Crystal record: Ag4SiGeTe6 (Cm)

This crystal was derived from Ag2GeTe3 (Imm2; itself a constructed crystal) by replacing 50% of the Ge by Si in an ordered pattern.

Method
r2SCAN: meta-GGA DFT (VASP), gave the structure
PBEsol: plane-wave DFT (VASP), relaxed for itself
PET-OMat-S: machine-learned potential, relaxed for itself

Computing times, on virtual CPUs of a shared AMD EPYC server
Method | k-points | One run
r2SCAN (VASP) | 5×5×4 | not given
r2SCAN (GPAW) | 5×5×4 | 27 min on 8 CPUs
PBEsol (VASP) | 5×5×4 | not given
PET-OMat-S | n/a | under 1 s on 1 CPU
One run is the wall time to compute the 12-atom cell from scratch, at fixed geometry with those k-points, plus any analysis of its bands, orbitals and charges, which differs between methods.

Properties
Property | r2SCAN | PBEsol | PET-OMat-S
Formation energy (eV/atom) | −0.087 | −0.018 | −0.085
Volume per atom (Å³) | 30.91 | 29.91 | 31.80
Bulk modulus (GPa) | n/a | n/a | 39

It has no band gap in r2SCAN.

Stability
At 0 K, PET-OMat-S finds no imaginary vibration at the zone centre.

Structure
Monoclinic, Cm (No. 8), with a = 7.765 Å, b = 13.153 Å, c = 7.762 Å, β = 110.6°
Si 2a (0.985, 0, 0.015)
Ge 2a (0.487, 0, 0.514)
Ag 4b (0.001, 0.1619, 0.501), 4b (0.497, 0.1639, 0.001)
Te 2a (0.348, 0, 0.131), 2a (0.869, 0, 0.652), 4b (0.377, 0.3407, 0.122), 4b (0.378, 0.1647, 0.623)

Si has 4 Te at 2.50 to 2.64 Å; Ag has 4 Te at 2.74 to 2.80 Å; Ge has 4 Te at 2.58 to 2.78 Å.